Relaxed structures: Pn-3m Cu2O(110) on Fd-3m C(111)

2 cells of Cu2O(110) on 10 of C(111), with [001] along [1-21]; the film is strained by +4.9% and +2.8% in the plane and −6.6% along its normal. The learned potential PET-MAD placed the film on the substrate, for up to three pairs of terminations. DFT then relaxed up to 6 Å on each side of the interface, with the rest of the substrate held and the rest of the film rigid, and the same atoms of each slab alone.

The interface (140 C, 64 Cu, 10 H and 32 O atoms), relaxed in r2SCAN+rVV10:
246
Lattice="0 4.3586 0 -12.5823 0 0 0 0 50.4" pbc="T T F"
H -11.322 0.726 7.046
H -8.806 0.726 7.046
H -6.29 0.726 7.046
H -3.773 0.726 7.046
H -1.257 0.726 7.046
H -12.581 2.905 7.046
H -10.064 2.905 7.046
H -7.548 2.905 7.046
H -5.031 2.905 7.046
H -2.515 2.905 7.046
C -11.324 0.726 8.146
C -8.807 0.726 8.146
C -6.291 0.726 8.146
C -3.774 0.726 8.146
C -1.258 0.726 8.146
C -10.065 2.905 8.146
C -7.549 2.905 8.146
C -5.032 2.905 8.146
C -2.516 2.905 8.146
C 0 2.905 8.146
C -10.065 1.452 8.63
C -7.549 1.452 8.63
C -5.032 1.452 8.63
C -2.516 1.452 8.63
C 0.001 1.452 8.63
C -11.323 3.631 8.63
C -8.807 3.631 8.63
C -6.29 3.631 8.63
C -3.774 3.631 8.63
C -1.258 3.631 8.63
C -10.066 1.452 10.172
C -7.549 1.452 10.172
C -5.033 1.452 10.172
C -2.516 1.452 10.172
C 0 1.452 10.172
C -11.324 3.632 10.172
C -8.807 3.632 10.172
C -6.291 3.632 10.172
C -3.775 3.632 10.172
C -1.258 3.632 10.172
C -10.066 0 10.685
C -7.549 0 10.685
C -5.033 0 10.685
C -2.516 0 10.685
C 0 0 10.685
C -11.324 2.179 10.685
C -8.807 2.179 10.685
C -6.291 2.179 10.685
C -3.774 2.179 10.685
C -1.258 2.179 10.685
C -10.066 0 12.223
C -7.549 0 12.223
C -5.033 0 12.223
C -2.517 0 12.223
C 0 0 12.223
C -11.324 2.179 12.223
C -8.808 2.179 12.223
C -6.291 2.179 12.223
C -3.775 2.179 12.223
C -1.258 2.179 12.223
C -11.324 0.726 12.736
C -8.808 0.726 12.736
C -6.291 0.726 12.736
C -3.775 0.726 12.736
C -1.258 0.726 12.736
C -10.066 2.906 12.736
C -7.549 2.906 12.736
C -5.033 2.906 12.736
C -2.517 2.906 12.736
C 0 2.906 12.736
C -11.324 0.726 14.277
C -8.808 0.726 14.277
C -6.291 0.726 14.277
C -3.775 0.726 14.277
C -1.258 0.726 14.277
C -10.066 2.906 14.277
C -7.549 2.906 14.277
C -5.033 2.906 14.277
C -2.517 2.906 14.277
C 0 2.906 14.277
C -10.066 1.453 14.791
C -7.549 1.453 14.791
C -5.033 1.453 14.791
C -2.517 1.453 14.791
C 0 1.453 14.791
C -11.324 3.632 14.791
C -8.808 3.632 14.791
C -6.291 3.632 14.791
C -3.775 3.632 14.791
C -1.258 3.632 14.791
C -10.066 1.453 16.332
C -7.549 1.453 16.332
C -5.033 1.453 16.332
C -2.517 1.453 16.332
C 0 1.453 16.332
C -11.324 3.632 16.332
C -8.808 3.632 16.332
C -6.291 3.632 16.332
C -3.775 3.632 16.332
C -1.258 3.632 16.332
C -10.066 0 16.846
C -7.549 0 16.846
C -5.033 0 16.846
C -2.517 0 16.846
C 0 0 16.846
C -11.324 2.179 16.846
C -8.808 2.179 16.846
C -6.291 2.179 16.846
C -3.775 2.179 16.846
C -1.258 2.179 16.846
C -5.031 0.006 18.393
C -2.517 0.005 18.393
C -11.323 2.17 18.399
C -8.808 2.167 18.399
C -6.293 2.182 18.387
C -3.776 2.186 18.412
C -1.257 2.182 18.386
C -10.067 4.345 18.394
C -12.579 4.356 18.393
C -7.552 4.356 18.392
C -11.313 0.716 18.908
C -8.817 0.713 18.907
C -6.287 0.736 18.871
C -3.774 0.73 18.89
C -1.263 0.737 18.872
C -12.58 2.897 18.9
C -10.064 2.887 18.91
C -7.552 2.897 18.899
C -5.04 2.914 18.884
C -2.51 2.912 18.884
C -6.276 0.74 20.408
C -1.269 0.74 20.407
C -11.329 0.682 20.474
C -8.802 0.683 20.473
C -10.067 2.885 20.499
C -7.547 2.885 20.506
C -0.001 2.887 20.508
C -3.772 0.747 20.583
C -5.033 2.924 20.562
C -2.515 2.927 20.562
C -3.775 3.654 20.828
C -5.046 1.471 20.928
C -2.499 1.473 20.922
C -8.803 3.591 20.949
C -6.306 3.662 20.867
C -1.242 3.663 20.868
C -10.065 1.413 20.979
C -7.541 1.4 20.959
C -0.006 1.402 20.959
C -11.328 3.592 20.952
O -10.066 1.458 22.432
Cu -7.145 0.203 22.531
Cu -0.408 0.216 22.529
Cu -11.682 2.414 22.962
Cu -8.429 2.389 22.96
Cu -5.256 1.853 23.137
Cu -2.273 1.867 23.148
O -3.76 0.845 23.325
O -6.697 3.025 23.551
O -0.83 3.04 23.558
Cu -10.007 0.006 23.839
Cu -3.746 4.118 24.725
Cu -6.74 4.299 24.879
Cu -0.711 4.305 24.887
O -10.003 3.539 25.621
Cu -11.471 2.411 25.806
Cu -8.54 2.404 25.811
O -7.038 1.316 26.074
O -0.384 1.319 26.075
Cu -5.376 2.146 26.054
Cu -2.049 2.146 26.056
O -3.713 2.959 26.133
Cu -9.999 4.354 27.35
Cu -6.854 4.353 27.348
Cu -3.708 4.354 27.35
Cu -0.562 4.353 27.348
O -10.001 1.188 28.749
O -3.71 1.188 28.749
Cu -11.577 2.172 28.748
Cu -8.432 2.178 28.749
Cu -5.285 2.172 28.748
Cu -2.14 2.178 28.749
O -6.857 3.162 28.749
O -0.566 3.162 28.749
Cu -9.999 4.353 30.147
Cu -6.854 4.354 30.149
Cu -3.708 4.353 30.147
Cu -0.562 4.354 30.149
O -6.856 1.188 31.549
O -0.565 1.188 31.549
Cu -11.577 2.178 31.548
Cu -8.431 2.172 31.548
Cu -5.286 2.178 31.548
Cu -2.14 2.172 31.548
O -10.002 3.162 31.548
O -3.711 3.162 31.548
Cu -9.999 4.354 32.949
Cu -6.854 4.353 32.947
Cu -3.708 4.354 32.949
Cu -0.562 4.353 32.947
O -10.001 1.188 34.348
O -3.71 1.188 34.348
Cu -11.577 2.172 34.347
Cu -8.432 2.178 34.348
Cu -5.285 2.172 34.347
Cu -2.14 2.178 34.348
O -6.857 3.162 34.348
O -0.566 3.162 34.348
Cu -9.999 4.353 35.746
Cu -6.854 4.354 35.748
Cu -3.708 4.353 35.746
Cu -0.562 4.354 35.748
O -6.856 1.188 37.148
O -0.565 1.188 37.148
Cu -11.577 2.178 37.148
Cu -8.431 2.172 37.147
Cu -5.286 2.178 37.148
Cu -2.14 2.172 37.147
O -10.002 3.162 37.147
O -3.711 3.162 37.147
Cu -9.999 4.354 38.548
Cu -6.854 4.353 38.546
Cu -3.708 4.354 38.548
Cu -0.562 4.353 38.546
O -10.002 1.224 39.896
O -3.711 1.224 39.896
Cu -11.563 2.246 39.933
Cu -8.442 2.244 39.934
Cu -5.271 2.246 39.933
Cu -2.151 2.244 39.934
O -6.856 3.231 39.992
O -0.565 3.231 39.992
Cu -9.998 4.185 41.14
Cu -3.707 4.185 41.14
Cu -6.859 0.116 41.384
Cu -0.568 0.116 41.384
O -6.866 1.358 42.717
O -0.575 1.358 42.717
Cu -8.386 2.347 42.659
Cu -2.094 2.347 42.659
Cu -11.641 2.35 42.656
Cu -5.35 2.35 42.656
O -10.011 3.246 42.792
O -3.72 3.246 42.792
Cu -10.018 0.718 43.359
Cu -3.726 0.718 43.359

The strained slab of Pn-3m Cu2O(110) alone (64 Cu and 32 O atoms), relaxed in r2SCAN+rVV10:
96
Lattice="0 4.3586 0 -12.5823 0 0 0 0 34.56" pbc="T T F"
Cu -6.858 0.76 6.881
Cu -0.568 0.76 6.88
O -6.854 3.287 7.396
O -0.562 3.287 7.397
O -10 1.423 7.513
O -3.708 1.425 7.513
Cu -11.525 2.399 7.568
Cu -8.476 2.402 7.568
Cu -5.233 2.401 7.568
Cu -2.184 2.403 7.568
Cu -9.996 0.211 8.879
Cu -3.705 0.212 8.878
Cu -6.848 4.2 9.085
Cu -0.555 4.202 9.085
O -9.993 3.287 10.234
O -3.702 3.287 10.234
O -6.847 1.26 10.314
O -0.556 1.261 10.314
Cu -11.575 2.289 10.299
Cu -8.411 2.288 10.299
Cu -5.284 2.289 10.299
Cu -2.12 2.288 10.299
Cu -9.991 0.05 11.685
Cu -6.846 0.049 11.683
Cu -3.7 0.05 11.685
Cu -0.555 0.049 11.683
O -9.994 1.243 13.084
O -3.703 1.243 13.084
Cu -11.569 2.227 13.083
Cu -8.424 2.233 13.084
Cu -5.278 2.227 13.083
Cu -2.133 2.233 13.084
O -6.849 3.216 13.084
O -0.558 3.216 13.084
Cu -9.991 0.049 14.482
Cu -6.846 0.05 14.484
Cu -3.7 0.049 14.482
Cu -0.555 0.05 14.484
O -6.848 1.243 15.884
O -0.557 1.243 15.884
Cu -11.569 2.233 15.883
Cu -8.423 2.227 15.883
Cu -5.278 2.233 15.883
Cu -2.132 2.227 15.883
O -9.995 3.216 15.883
O -3.704 3.216 15.883
Cu -9.991 0.05 17.284
Cu -6.846 0.049 17.282
Cu -3.7 0.05 17.284
Cu -0.555 0.049 17.282
O -9.994 1.243 18.683
O -3.703 1.243 18.683
Cu -11.569 2.227 18.682
Cu -8.424 2.233 18.683
Cu -5.278 2.227 18.682
Cu -2.133 2.233 18.683
O -6.849 3.216 18.683
O -0.558 3.216 18.683
Cu -9.991 0.049 20.081
Cu -6.846 0.05 20.083
Cu -3.7 0.049 20.081
Cu -0.555 0.05 20.083
O -6.848 1.243 21.483
O -0.557 1.243 21.483
Cu -11.569 2.233 21.483
Cu -8.423 2.227 21.482
Cu -5.278 2.233 21.483
Cu -2.132 2.227 21.482
O -9.995 3.216 21.482
O -3.704 3.216 21.482
Cu -9.991 0.05 22.883
Cu -6.846 0.049 22.881
Cu -3.7 0.05 22.883
Cu -0.555 0.049 22.881
O -9.994 1.278 24.231
O -3.703 1.278 24.231
Cu -11.555 2.301 24.268
Cu -8.434 2.298 24.269
Cu -5.264 2.301 24.268
Cu -2.143 2.298 24.269
O -6.849 3.285 24.327
O -0.558 3.285 24.327
Cu -9.991 4.24 25.475
Cu -3.7 4.24 25.475
Cu -6.851 0.17 25.719
Cu -0.56 0.17 25.719
Cu -11.633 2.405 26.991
Cu -8.378 2.401 26.994
Cu -5.342 2.405 26.991
Cu -2.087 2.401 26.994
O -6.858 1.413 27.052
O -0.567 1.413 27.052
O -10.003 3.301 27.127
O -3.712 3.301 27.127
Cu -10.01 0.773 27.694
Cu -3.719 0.773 27.694
